Relaxed point defects in LaVO4 (I41/amd)

Each is one defect in a periodic cell, named by the atoms that it adds and removes. Nearby atoms may have rearranged, and its site needn't be the most stable one. Unless it was free, the lattice is the bulk crystal's, which may come from another functional.

One interstitial V atom (La8O32V9, charge -1, atomic moments summing to 1.8 μB), loosely relaxed in HSE06:
49
Lattice="0 7.468 -6.5431 7.468 0 -6.5431 -7.468 0 -6.5431" pbc="T T T"
O 1.366 6.015 -16.807
O -1.303 5.523 -16.732
V 0.048 5.671 -15.584
O -3.613 6.926 -14.996
O 3.757 6.886 -14.925
O 0.146 4.303 -14.469
O -0.023 6.938 -14.335
La 0.018 1.924 -13.926
V 3.687 5.562 -13.865
V -3.782 5.69 -13.838
O -2.459 5.549 -12.782
O 5.022 5.487 -12.813
O 2.414 5.621 -12.749
O -5.082 6.008 -12.72
La 0.002 5.577 -12.337
O -0.134 0.507 -11.885
O -0.068 3.219 -11.838
V 1.856 0.308 -11.442
O -3.795 3.175 -11.153
O 3.781 3.22 -10.989
V -0.175 1.922 -10.699
La -3.655 5.545 -10.553
La 3.792 5.58 -10.581
O -1.293 5.498 -10.095
O 1.352 5.617 -10.105
O 1.392 1.615 -9.797
O -1.375 1.847 -9.436
V 0.041 5.561 -9.023
La -3.724 1.831 -8.938
La 3.703 1.866 -8.943
O -3.855 4.239 -8.413
O 3.536 4.325 -8.291
O -0.034 6.879 -7.961
O 0.095 4.236 -7.937
La -0.022 1.775 -7.384
O -2.385 1.886 -6.886
O 2.396 1.801 -6.789
O 5.021 1.906 -6.79
O -5.127 1.634 -6.532
La -0.106 5.534 -5.762
V 3.714 1.854 -5.699
V -3.572 1.94 -5.617
O 0.06 3.155 -5.186
O -0.054 0.525 -5.139
O 3.779 0.538 -4.616
O -3.612 0.495 -4.462
V 0.011 1.852 -4.082
O 1.337 1.815 -2.992
O -1.306 1.915 -2.997
